Relaxed structures from a DFT study of an O vacancy near the interface of Hf0.5Zr0.5O2/SiO2 on Si(001)

They can include metastable forms and reference structures, such as a clean host or a free molecule. Learned potentials proposed many of the starting structures, and made any amorphous part.

A reaction's end (H6Hf17O129Si122Zr16), relaxed in r2SCAN:
290
Lattice="10.8885 0 0 0 10.8885 0 1.0861 -0.355 38.0228" pbc="T T T"
O 2.866 2.747 0.138
O 8.327 8.128 0.194
Si 4.046 3.871 0.286
Si 9.474 9.281 0.264
Si 1.607 1.746 0.415
Si 2.018 7.061 0.385
Si 4.114 9.402 0.419
Si 7.216 6.979 0.494
Si 7.524 1.811 0.568
Si 9.195 3.591 0.602
Si 0.252 8.16 1.545
Si 2.838 0.067 1.615
Si 8.495 0.033 1.716
Si 5.686 2.794 1.651
Si 3.042 5.476 1.726
Si 5.645 8.205 1.739
Si 8.322 5.397 1.798
Si 0.114 2.777 1.85
Si 4.281 1.394 2.978
Si 9.794 6.809 3.002
Si 1.538 9.546 3.001
Si 7.042 9.586 3.046
Si 1.569 4.171 3.072
Si 4.353 6.82 3.132
Si 9.793 1.31 3.195
Si 6.936 4.117 3.159
Si 5.636 0.041 4.385
Si 8.356 2.72 4.443
Si 2.936 2.753 4.38
Si 0.222 5.504 4.444
Si 2.92 8.205 4.39
Si 8.41 8.181 4.372
Si 0.264 -0.037 4.497
Si 5.654 5.481 4.537
Si 1.611 1.388 5.793
Si 6.986 1.379 5.786
Si 4.256 4.098 5.806
Si 9.738 4.107 5.781
Si 1.573 6.862 5.788
Si 7.063 6.852 5.81
Si 9.739 9.515 5.8
Si 4.29 9.56 5.769
Si 8.364 0.012 7.121
Si 0.217 2.744 7.139
Si 5.639 2.746 7.144
Si 2.913 5.487 7.141
Si 5.665 8.207 7.144
Si 2.954 0.034 7.167
Si 8.396 5.465 7.171
Si 0.208 8.175 7.17
Si 4.314 1.398 8.533
Si 9.717 1.377 8.485
Si 1.562 4.133 8.501
Si 6.999 4.1 8.507
Si 4.294 6.827 8.501
Si 9.744 6.826 8.547
Si 1.57 9.546 8.508
Si 7.028 9.564 8.514
Si 11.055 -0.005 9.841
Si 2.953 2.802 9.849
Si 5.691 0.042 9.879
Si 8.346 2.723 9.861
Si 5.646 5.464 9.873
Si 11.096 5.46 9.895
Si 2.948 8.196 9.868
Si 8.365 8.194 9.891
Si 1.559 1.398 11.087
Si 9.679 4.103 11.207
Si 1.58 6.838 11.232
Si 6.982 6.835 11.239
Si 4.348 9.555 11.211
Si 7.023 1.376 11.299
Si 4.312 4.127 11.288
Si 9.704 9.554 11.282
Si 2.96 0.101 12.42
Si 11.056 2.676 12.445
Si 2.958 5.536 12.626
Si 8.332 5.478 12.591
Si 11.105 8.19 12.599
Si 8.324 -0.022 12.71
Si 5.672 2.747 12.67
Si 5.671 8.203 12.65
Si 1.521 4.059 13.729
Si 1.659 9.627 13.771
Si 4.274 1.331 13.945
Si 9.775 1.348 13.94
Si 7 4.142 14.045
Si 9.724 6.831 13.952
Si 4.236 6.952 14.072
Si 6.996 9.501 14.175
Si 2.615 2.531 15.082
Si 10.927 5.197 15.094
Si 0.54 0.205 15.183
Si 8.713 2.986 15.204
Si 5.829 5.788 15.325
Si 3.269 8.816 15.262
Si 5.094 10.429 15.262
Si 8.229 7.859 15.482
O 1.558 1.405 15.628
O 9.832 4.098 15.701
O 7.044 6.78 15.785
H 0.828 5.827 16.174
O 3.05 3.345 16.419
O 8.153 2.198 16.524
O 11.163 10.27 16.58
H 5.372 -0.02 16.66
O 5.074 5.436 16.727
O 2.492 8.737 16.738
O 8.894 8.108 16.972
Si 1.25 9.408 17.573
O 6.453 3.588 17.883
Si 7.822 2.73 18.018
Si 2.569 3.391 17.965
O 10.009 5.92 18.006
O 1.042 3.988 18.066
Si 5.282 4.673 18.126
Si 9.779 7.515 18.207
O 11.221 8.243 18.219
O 9.19 3.484 18.51
O 2.646 1.909 18.572
Si 10.477 4.494 18.638
O 3.801 4.227 18.651
O 1.851 10.317 18.763
O 7.369 1.532 18.977
O 5.916 5.609 19.291
Si 2.021 0.82 19.585
O 9.018 7.754 19.647
O 6.722 10.057 19.965
O 0.613 1.428 20.079
Si 7.59 0.54 20.227
O 10.725 4.729 20.219
O 9.193 0.378 20.366
Si 6.372 5.256 20.801
O 2.986 0.61 20.868
Si 10.267 1.373 21.149
O 7.821 4.592 21.076
Si 9.234 8.026 21.236
Hf 6.015 8.848 21.33
O 5.278 4.223 21.461
O 6.369 6.722 21.502
O 10.387 9.032 21.565
O 7.13 1.137 21.654
O 3.234 5.799 21.695
Zr 9.727 4.392 21.813
O 4.149 8.273 21.916
O 9.382 6.623 22.103
O 7.883 8.607 22.059
O 2.861 3.174 22.196
Si 3.877 4.415 22.222
O 1.538 7.725 22.198
Si 3.011 7.229 22.405
O 10.804 0.458 22.451
O 5.4 10.316 22.6
H 7.189 2.968 22.719
Hf 3.165 1.065 22.768
H 6.522 3.252 22.919
O 11.288 4.708 23.138
Zr 0.666 9.293 23.142
Zr 7.614 6.692 23.344
O 2.566 10.018 23.282
Hf 6.617 0.875 23.546
O 4.872 1.921 23.616
O 1.626 1.804 23.791
O 3.861 4.628 23.881
O 8.872 4.866 23.932
O 6.479 5.109 23.878
O 8.54 1.915 24.066
O 3.352 7.234 24.078
O 5.89 7.668 24.082
Hf 10.498 1.472 24.203
Hf 1.872 3.817 24.212
Zr 4.434 9.235 24.156
Zr 10.459 6.029 24.733
O 11.492 7.846 24.699
O 8.749 7.467 24.829
O 6.287 10.184 24.9
O 10.744 10.527 24.87
Zr 7.539 3.632 25.035
Hf 5.048 5.983 25.024
O 3.739 0.297 25.143
O 11.065 3.123 25.363
O 1.429 5.498 25.437
O 6.619 1.716 25.535
Zr 4.57 2.21 25.769
O 2.744 3.023 25.962
O 5.616 4.047 25.954
Hf 2.158 7.323 26.054
O 3.736 8.747 26.086
O 6.718 6.308 26.377
O 3.775 6.043 26.565
O 9.839 6.008 26.631
O 8.645 9.74 26.573
Zr 6.843 -0.25 26.79
Hf 8.337 7.583 26.831
O 1.489 0.766 26.946
O 8.035 3.75 26.939
Hf 10.547 10.374 26.913
O 1.316 9.103 26.963
Zr 3.063 10.457 26.979
O 9.958 1.437 27.052
Hf 0.989 2.711 27.233
O 4.772 0.878 27.397
O 6.537 8.808 27.623
Zr 6.534 4.926 27.924
O 1.879 6.829 28.102
O 10.01 7.954 28.082
O 7.325 1.134 28.218
O 10.429 3.913 28.253
Hf 8.917 2.493 28.426
O 2.292 3.754 28.403
O 4.945 3.652 28.48
Zr 3.391 5.472 28.557
O 8.084 6.169 28.585
Hf 10.016 5.861 28.793
O 5.248 6.402 28.918
O 2.824 9.673 28.976
O 10.645 10.332 28.976
Zr 0.877 8.5 29.084
Zr 5.649 1.877 29.259
O 0.943 1.868 29.437
O 7.341 3.46 29.45
Hf 5.808 8.329 29.462
O 5.457 10.471 29.729
O 3.765 1.494 29.95
O 11.088 6.93 30.206
O 9.285 1.87 30.328
Hf 2.39 2.953 30.293
O 2.937 5.092 30.457
O 7.418 8.187 30.452
Hf 3.658 10.359 30.607
Zr 10.921 0.497 30.694
O 9.585 4.672 30.795
O 4.461 8.469 30.984
O 0.944 9.359 31.002
O 5.867 2.53 31.316
Zr 7.953 3.258 31.468
O 2.015 0.867 31.689
O 1.074 3.677 31.731
Si 10.604 4.507 32.027
Si 7.741 8.413 32.019
O 7.108 4.965 32.144
O 3.523 3.36 32.162
Hf 11.191 7.864 32.243
O 2.427 7.218 32.346
O 9.202 7.861 32.296
O 9.908 0.132 32.405
O 7.496 9.968 32.37
Si 4.869 2.606 32.603
Zr 2.543 5.179 32.563
O 7.815 1.719 32.709
O 11.252 5.814 32.71
O 3.26 9.844 32.784
O 6.536 7.612 32.855
Si 8.418 0.26 33.015
O 4.321 1.118 32.988
O 4.766 5.956 33.045
Hf 4.093 7.957 33.045
Si 2.804 0.483 33.082
O 9.783 3.602 33.137
Si 6.414 5.957 33.181
O 5.469 3.338 33.933
O 11.225 8.731 34.024
O 1.969 0.785 34.396
O 2.459 5.223 34.524
O 8.244 0.073 34.634
O 7.223 5.839 34.591
Si 10.005 3.446 34.798
O 3.443 7.637 34.906
O 11.531 2.888 35.137
O 8.81 2.515 35.324
O 9.287 7.475 35.329
O 3.505 2.566 35.408
O 9.668 4.919 35.361
Si 1.98 1.967 35.519
Si 5.131 2.826 35.463
Si 2.469 6.483 35.542
Si 10.778 8.156 35.456
Si 7.822 1.26 35.647
O 6.213 1.598 35.619
Si 8.518 6.066 35.559
O 11.85 7.005 35.833
O 5.453 3.837 36.703
O 10.821 9.247 36.69
O 1.884 1.285 36.986
O 2.896 5.908 37.002
O 8.178 0.803 37.144
O 7.894 6.002 37.057
H 5.847 9.618 37.23
H 10.764 3.655 37.293
O 4.114 7.914 37.968

A reaction's end (H6Hf17O129Si122Zr16), relaxed in r2SCAN:
290
Lattice="10.8885 0 0 0 10.8885 0 1.0861 -0.355 38.0228" pbc="T T T"
O 2.874 2.73 0.132
O 8.34 8.112 0.195
Si 4.049 3.861 0.283
Si 9.478 9.274 0.265
Si 1.61 1.736 0.406
Si 2.024 7.055 0.379
Si 4.127 9.391 0.423
Si 7.22 6.972 0.493
Si 7.526 1.802 0.567
Si 9.2 3.578 0.603
Si 0.26 8.15 1.543
Si 2.843 0.054 1.611
Si 8.497 0.02 1.715
Si 5.69 2.783 1.651
Si 3.044 5.462 1.721
Si 5.654 8.192 1.746
Si 0.121 2.761 1.849
Si 8.326 5.384 1.796
Si 4.29 1.376 2.977
Si 9.804 6.791 2.998
Si 1.55 9.529 3
Si 1.58 4.152 3.072
Si 4.362 6.798 3.13
Si 7.054 9.568 3.051
Si 9.803 1.291 3.193
Si 6.946 4.1 3.16
Si 5.646 0.021 4.387
Si 2.947 2.732 4.381
Si 8.368 2.699 4.442
Si 0.232 5.482 4.443
Si 2.931 8.183 4.388
Si 8.423 8.159 4.374
Si 5.663 5.46 4.538
Si 0.274 10.83 4.496
Si 1.626 1.362 5.795
Si 7.001 1.353 5.787
Si 4.271 4.071 5.809
Si 9.752 4.081 5.78
Si 1.588 6.836 5.787
Si 7.078 6.826 5.811
Si 4.304 9.533 5.769
Si 9.756 9.488 5.802
Si 8.38 -0.016 7.122
Si 0.231 2.715 7.14
Si 5.656 2.717 7.147
Si 2.927 5.459 7.143
Si 5.68 8.178 7.146
Si 2.969 0.004 7.168
Si 8.411 5.436 7.172
Si 0.226 8.146 7.172
Si 9.736 1.345 8.488
Si 4.335 1.363 8.534
Si 1.58 4.099 8.503
Si 7.02 4.066 8.511
Si 4.313 6.793 8.503
Si 9.766 6.79 8.547
Si 1.59 9.513 8.512
Si 7.047 9.531 8.515
Si 11.075 -0.038 9.845
Si 2.973 2.765 9.848
Si 5.712 0.007 9.884
Si 8.367 2.687 9.868
Si 5.665 5.427 9.875
Si 11.115 5.422 9.901
Si 2.969 8.161 9.872
Si 8.387 8.158 9.888
Si 1.582 1.362 11.092
Si 9.704 4.058 11.22
Si 1.604 6.797 11.235
Si 7.011 6.794 11.235
Si 4.374 9.515 11.216
Si 7.046 1.338 11.307
Si 4.334 4.081 11.288
Si 9.724 9.514 11.283
Si 2.984 0.064 12.422
Si 11.085 2.632 12.464
Si 8.351 5.433 12.595
Si 2.982 5.487 12.625
Si 11.125 8.147 12.597
Si 5.706 8.157 12.646
Si 8.349 -0.064 12.717
Si 5.692 2.706 12.68
Si 1.553 4.017 13.751
Si 1.689 9.576 13.764
Si 9.748 6.783 13.949
Si 4.298 1.284 13.957
Si 9.81 1.29 13.955
Si 7.023 4.097 14.058
Si 4.284 6.885 14.057
Si 7.024 9.453 14.18
Si 2.644 2.484 15.104
Si 10.946 5.153 15.104
Si 0.583 0.141 15.198
Si 8.739 2.933 15.205
Si 3.305 8.728 15.225
Si 5.111 10.367 15.263
Si 5.86 5.741 15.357
Si 8.262 7.81 15.484
O 1.583 1.357 15.633
O 9.849 4.053 15.705
O 7.075 6.738 15.807
H 0.827 5.788 16.197
O 8.17 2.143 16.52
O 3.066 3.271 16.463
O 11.254 10.205 16.605
H 5.379 -0.092 16.666
O 2.513 8.561 16.682
O 5.099 5.406 16.763
O 8.959 8.063 16.959
Si 1.344 9.299 17.555
O 6.438 3.509 17.866
Si 7.822 2.68 18.006
Si 2.567 3.339 18.003
O 1.041 3.941 18.088
O 10.039 5.888 18.071
Si 5.295 4.615 18.154
Si 9.817 7.488 18.222
O 11.269 8.204 18.256
O 9.174 3.457 18.497
O 2.6 1.871 18.65
O 3.809 4.174 18.677
Si 10.476 4.441 18.675
O 2.099 10.178 18.689
O 7.386 1.47 18.962
O 5.964 5.507 19.331
Si 2.039 0.664 19.554
O 9.025 7.767 19.634
O 11.366 0.97 19.852
O 6.438 10.03 19.917
O 8.986 -0.085 20.221
Si 7.432 0.416 20.172
O 10.722 4.603 20.264
O 2.861 0.583 20.937
Si 10.127 0.88 20.861
H 9.522 2.24 20.913
Si 6.376 5.204 20.869
O 7.828 4.582 21.209
Si 9.204 8.076 21.217
Hf 5.931 8.811 21.354
O 5.262 4.18 21.5
O 6.334 6.701 21.52
O 7.141 1.081 21.615
O 10.392 9.038 21.572
O 3.232 5.796 21.727
Zr 9.759 4.53 21.928
O 4.087 8.271 21.951
O 7.84 8.638 22.016
O 9.347 6.671 22.089
O 2.81 3.187 22.228
O 1.502 7.736 22.241
Si 3.868 4.402 22.256
O 10.595 0.506 22.374
Si 2.963 7.213 22.446
O 5.331 10.335 22.596
H 10.527 2.935 22.725
Hf 3.139 1.082 22.828
O 11.38 5.079 23.182
Zr 11.521 9.314 23.186
O 2.518 10.028 23.32
Zr 7.601 6.706 23.36
Hf 6.584 0.884 23.52
O 4.915 2 23.57
O 1.569 1.788 23.807
O 6.47 5.076 23.846
O 8.404 2.065 23.927
O 3.825 4.625 23.912
O 8.883 4.955 23.994
Hf 10.401 1.596 24.125
O 3.328 7.237 24.113
O 5.866 7.672 24.062
Hf 1.778 3.861 24.175
Zr 4.41 9.25 24.161
O 11.492 7.908 24.746
Zr 10.459 6.11 24.808
O 8.732 7.535 24.835
O 10.679 10.599 24.808
O 6.267 10.198 24.883
Zr 7.515 3.675 25.039
Hf 5.031 5.978 25.015
O 3.73 0.374 25.08
O 10.994 3.212 25.315
O 6.604 1.726 25.533
O 1.41 5.532 25.556
Zr 4.543 2.275 25.731
O 2.699 3.065 25.922
O 5.595 4.076 25.962
Hf 2.168 7.364 26.083
O 3.725 8.827 26.094
O 6.718 6.326 26.348
O 3.802 6.102 26.577
O 8.622 9.804 26.574
O 9.785 6.063 26.692
Zr 6.816 -0.201 26.777
Hf 8.305 7.641 26.841
O 1.457 0.842 26.907
O 8.008 3.793 26.946
Hf 10.534 10.459 26.852
O 9.923 1.516 27
O 1.288 9.17 26.951
Zr 3.028 10.534 26.968
Hf 0.958 2.792 27.202
O 4.724 0.95 27.372
O 6.518 8.842 27.607
Zr 6.514 4.977 27.931
O 1.921 6.932 28.13
O 9.963 7.999 28.113
O 7.297 1.178 28.209
O 10.398 3.965 28.255
Hf 8.895 2.534 28.418
O 2.268 3.81 28.383
O 4.92 3.715 28.493
Zr 3.38 5.526 28.568
O 8.022 6.231 28.615
Hf 9.954 5.907 28.826
O 5.232 6.452 28.925
O 10.615 10.403 28.934
O 2.777 9.774 28.959
Zr 0.83 8.56 29.066
Zr 5.624 1.932 29.244
O 0.917 1.921 29.409
O 7.321 3.502 29.445
Hf 5.796 8.378 29.454
O 5.432 10.517 29.697
O 3.746 1.547 29.941
O 11.073 6.968 30.201
O 9.259 1.913 30.321
Hf 2.363 2.997 30.273
O 7.403 8.245 30.449
O 2.918 5.125 30.455
Hf 3.64 10.411 30.59
Zr 10.895 0.542 30.666
O 9.555 4.713 30.806
O 4.437 8.518 30.965
O 0.893 9.403 30.983
O 5.848 2.562 31.308
Zr 7.929 3.289 31.467
O 1.988 0.905 31.667
O 1.051 3.714 31.719
Si 10.583 4.541 32.031
Si 7.721 8.453 32.018
O 7.086 4.997 32.142
O 3.5 3.392 32.154
Hf 11.169 7.899 32.23
O 2.405 7.25 32.331
O 9.18 7.893 32.295
O 9.889 0.169 32.383
O 7.474 10.005 32.375
Si 4.845 2.634 32.593
Zr 2.522 5.21 32.556
O 7.796 1.753 32.711
O 11.231 5.848 32.711
O 6.514 7.647 32.847
O 3.222 9.874 32.766
Si 8.406 0.295 33.008
O 4.294 1.142 32.963
O 4.745 5.991 33.036
Hf 4.068 7.993 33.029
Si 2.772 0.515 33.062
O 9.771 3.627 33.14
Si 6.393 5.993 33.176
O 5.45 3.354 33.927
O 11.209 8.753 34.02
O 1.945 0.816 34.38
O 2.448 5.245 34.516
O 8.251 0.1 34.627
O 7.206 5.874 34.586
Si 9.995 3.469 34.8
O 3.425 7.664 34.894
O 11.52 2.913 35.143
O 8.801 2.539 35.332
O 9.273 7.497 35.33
O 3.495 2.579 35.405
O 9.654 4.943 35.36
Si 1.968 1.986 35.516
Si 5.122 2.836 35.456
Si 2.459 6.504 35.534
Si 10.767 8.174 35.451
Si 7.818 1.278 35.644
O 6.207 1.609 35.608
Si 8.502 6.089 35.555
O 11.839 7.021 35.826
O 5.449 3.839 36.702
O 10.816 9.256 36.693
O 1.881 1.289 36.978
O 2.891 5.92 36.989
O 8.171 0.809 37.139
O 7.881 6.012 37.055
H 5.866 9.606 37.236
H 10.768 3.645 37.294
O 4.131 7.901 37.969

A reaction's end (H6Hf17O129Si122Zr16), relaxed in r2SCAN:
290
Lattice="10.8885 0 0 0 10.8885 0 1.0861 -0.355 38.0228" pbc="T T T"
O 2.87 2.735 0.143
O 8.334 8.118 0.199
Si 4.046 3.864 0.29
Si 9.475 9.277 0.264
Si 1.607 1.739 0.417
Si 2.022 7.057 0.383
Si 4.123 9.395 0.422
Si 7.218 6.974 0.498
Si 7.526 1.806 0.57
Si 9.199 3.584 0.605
Si 0.258 8.156 1.545
Si 2.843 0.059 1.616
Si 8.499 0.027 1.716
Si 5.69 2.789 1.655
Si 3.044 5.469 1.727
Si 5.651 8.2 1.746
Si 8.327 5.39 1.8
Si 0.118 2.77 1.855
Si 4.288 1.384 2.98
Si 9.803 6.8 3.001
Si 1.548 9.537 3.002
Si 1.577 4.162 3.076
Si 4.361 6.809 3.134
Si 7.052 9.578 3.051
Si 9.801 1.299 3.196
Si 6.945 4.108 3.162
Si 5.646 0.031 4.388
Si 2.946 2.743 4.383
Si 8.367 2.71 4.445
Si 0.232 5.494 4.446
Si 2.93 8.194 4.391
Si 8.422 8.171 4.375
Si 5.663 5.471 4.54
Si 0.274 10.841 4.498
Si 1.624 1.375 5.796
Si 6.999 1.366 5.788
Si 4.269 4.085 5.809
Si 9.751 4.094 5.781
Si 1.587 6.849 5.789
Si 7.076 6.84 5.812
Si 4.303 9.546 5.77
Si 9.753 9.502 5.803
Si 8.379 0 7.123
Si 0.231 2.73 7.141
Si 5.655 2.733 7.146
Si 2.928 5.475 7.144
Si 5.679 8.194 7.147
Si 2.968 0.02 7.169
Si 8.41 5.451 7.172
Si 0.224 8.161 7.172
Si 4.334 1.381 8.533
Si 9.735 1.361 8.489
Si 1.579 4.117 8.502
Si 7.017 4.084 8.51
Si 4.312 6.812 8.505
Si 9.762 6.808 8.547
Si 1.589 9.528 8.511
Si 7.045 9.549 8.515
Si 11.075 -0.023 9.843
Si 2.974 2.786 9.846
Si 5.709 0.025 9.881
Si 8.364 2.707 9.867
Si 5.666 5.448 9.876
Si 11.116 5.444 9.898
Si 2.969 8.181 9.875
Si 8.385 8.177 9.889
Si 1.586 1.377 11.084
Si 9.702 4.085 11.211
Si 1.601 6.819 11.237
Si 7.007 6.819 11.239
Si 4.372 9.539 11.219
Si 7.043 1.356 11.303
Si 4.332 4.107 11.287
Si 9.726 9.53 11.282
Si 2.983 0.086 12.428
Si 11.086 2.652 12.44
Si 2.983 5.516 12.628
Si 8.358 5.465 12.592
Si 11.127 8.169 12.605
Si 8.346 -0.049 12.709
Si 5.689 2.728 12.671
Si 5.7 8.184 12.655
Si 1.55 4.032 13.728
Si 1.687 9.603 13.775
Si 9.811 1.313 13.925
Si 4.297 1.315 13.958
Si 7.024 4.125 14.036
Si 9.751 6.809 13.965
Si 4.268 6.926 14.073
Si 7.028 9.477 14.186
Si 2.634 2.511 15.097
Si 10.95 5.16 15.092
Si 0.568 0.175 15.191
Si 8.737 2.949 15.168
Si 5.861 5.765 15.33
Si 3.303 8.789 15.258
Si 5.122 10.407 15.265
Si 8.261 7.834 15.505
O 1.578 1.382 15.635
O 9.855 4.054 15.686
O 7.072 6.757 15.801
H 0.857 5.771 16.179
O 3.044 3.323 16.445
O 8.151 2.131 16.464
O 11.203 10.243 16.594
H 5.393 -0.047 16.666
O 5.102 5.405 16.73
O 2.531 8.702 16.736
O 8.928 8.074 16.998
Si 1.296 9.375 17.578
O 6.423 3.488 17.835
Si 7.813 2.662 17.95
Si 2.578 3.364 17.995
O 10.059 5.881 17.986
O 1.047 3.944 18.126
Si 5.301 4.615 18.116
Si 9.831 7.469 18.219
O 11.267 8.211 18.225
O 9.159 3.462 18.425
O 2.676 1.886 18.613
Si 10.456 4.445 18.635
O 3.816 4.213 18.661
O 1.917 10.277 18.767
O 7.416 1.468 18.938
O 6.002 5.518 19.272
Si 2.036 0.782 19.598
O 9.108 7.655 19.68
O 11.457 1.342 19.995
O 6.688 10.073 20.014
O 10.581 4.641 20.233
Si 7.526 0.566 20.271
O 9.122 0.402 20.52
H 8.209 3.247 20.763
O 2.932 0.605 20.93
H 8.775 2.735 20.893
Si 6.236 5.339 20.852
Si 10.343 1.291 21.176
Si 9.289 7.965 21.266
O 7.726 5.049 21.417
Hf 5.941 8.863 21.361
O 5.234 4.2 21.453
O 6.007 6.791 21.5
O 6.984 1.258 21.629
O 10.338 9.082 21.586
O 3.223 5.813 21.732
Zr 9.683 4.348 21.901
O 4.045 8.369 21.969
O 7.841 8.44 21.97
O 2.831 3.178 22.232
O 9.549 6.641 22.232
O 1.488 7.715 22.225
Si 3.854 4.413 22.255
O 10.943 0.422 22.44
Si 2.972 7.246 22.434
O 5.369 10.346 22.622
Hf 3.152 1.073 22.835
O 11.267 4.687 23.154
Zr 7.568 6.589 23.22
Zr 11.53 9.305 23.164
O 2.53 10.03 23.35
Hf 6.577 0.909 23.549
O 4.899 2 23.628
O 1.606 1.823 23.835
O 8.453 2.057 23.914
O 3.832 4.637 23.911
O 6.43 5.03 23.882
O 8.848 4.853 23.951
Hf 10.458 1.552 24.119
O 3.312 7.245 24.103
O 5.864 7.643 24.054
Zr 4.418 9.228 24.17
Hf 1.853 3.839 24.25
Zr 10.412 6.086 24.675
O 11.435 7.902 24.732
O 8.642 7.42 24.77
O 10.628 10.619 24.841
O 6.267 10.196 24.903
Hf 5.039 5.989 25.039
O 3.738 0.349 25.121
Zr 7.514 3.657 25.072
O 11.02 3.11 25.371
O 1.375 5.532 25.425
O 6.633 1.723 25.546
Zr 4.56 2.244 25.797
O 2.722 3.035 25.987
O 5.59 4.058 26.008
Hf 2.123 7.341 26.057
O 3.708 8.776 26.092
O 6.675 6.308 26.388
O 9.793 6.035 26.59
O 3.739 6.059 26.562
O 8.617 9.736 26.555
Zr 6.826 -0.24 26.794
Hf 8.302 7.577 26.78
O 1.454 0.779 26.929
Hf 10.514 10.402 26.889
O 8.006 3.773 26.975
O 1.286 9.133 26.95
Zr 3.035 10.486 26.972
O 9.919 1.452 27.096
Hf 0.945 2.716 27.248
O 4.744 0.897 27.401
O 6.497 8.825 27.619
Zr 6.498 4.938 27.958
O 1.847 6.851 28.099
O 9.985 7.961 28.058
O 7.295 1.146 28.233
O 10.397 3.936 28.252
O 2.25 3.777 28.407
Hf 8.884 2.515 28.451
O 4.905 3.664 28.515
Zr 3.355 5.49 28.559
O 8.054 6.189 28.581
Hf 9.984 5.89 28.77
O 5.213 6.419 28.923
O 2.792 9.7 28.96
O 10.608 10.346 28.965
Zr 0.836 8.522 29.069
Zr 5.622 1.882 29.278
O 0.919 1.879 29.431
O 7.303 3.472 29.475
Hf 5.782 8.348 29.46
O 5.423 10.485 29.737
O 3.732 1.503 29.958
O 11.047 6.951 30.196
O 9.262 1.882 30.346
Hf 2.366 2.969 30.291
O 2.906 5.11 30.458
O 7.389 8.204 30.455
Hf 3.617 10.366 30.604
Zr 10.893 0.506 30.689
O 9.553 4.678 30.801
O 4.426 8.479 30.979
O 0.924 9.373 30.992
O 5.845 2.524 31.332
Zr 7.929 3.268 31.488
O 1.982 0.877 31.692
O 1.051 3.686 31.731
Si 10.579 4.516 32.026
Si 7.714 8.426 32.021
O 3.503 3.375 32.159
O 7.081 4.975 32.155
Hf 11.165 7.875 32.233
O 2.4 7.229 32.345
O 9.175 7.875 32.299
O 9.885 0.128 32.401
O 7.467 9.979 32.377
Si 4.841 2.613 32.612
Zr 2.518 5.19 32.562
O 7.801 1.727 32.728
O 11.228 5.825 32.704
O 3.229 9.853 32.783
O 6.509 7.624 32.858
Si 8.4 0.264 33.021
O 4.286 1.129 33.001
Hf 4.067 7.968 33.042
Si 2.771 0.491 33.084
O 9.766 3.61 33.144
O 4.74 5.967 33.051
Si 6.388 5.97 33.189
O 5.447 3.343 33.94
O 11.207 8.73 34.021
O 1.942 0.791 34.403
O 2.436 5.229 34.525
O 8.236 0.074 34.64
O 7.2 5.854 34.599
Si 9.99 3.452 34.803
O 3.42 7.646 34.905
O 11.516 2.895 35.147
O 8.798 2.519 35.333
O 9.269 7.481 35.334
O 3.49 2.568 35.418
O 9.649 4.925 35.365
Si 1.964 1.971 35.527
Si 5.117 2.825 35.468
Si 2.451 6.488 35.542
Si 10.763 8.159 35.455
O 6.201 1.598 35.621
Si 8.5 6.073 35.562
Si 7.811 1.262 35.651
O 11.832 7.007 35.839
O 5.445 3.835 36.708
O 10.812 9.249 36.69
O 1.875 1.285 36.994
O 2.888 5.911 36.999
O 8.168 0.803 37.148
O 7.882 6.004 37.064
H 5.858 9.61 37.234
H 10.771 3.652 37.298
O 4.126 7.904 37.97
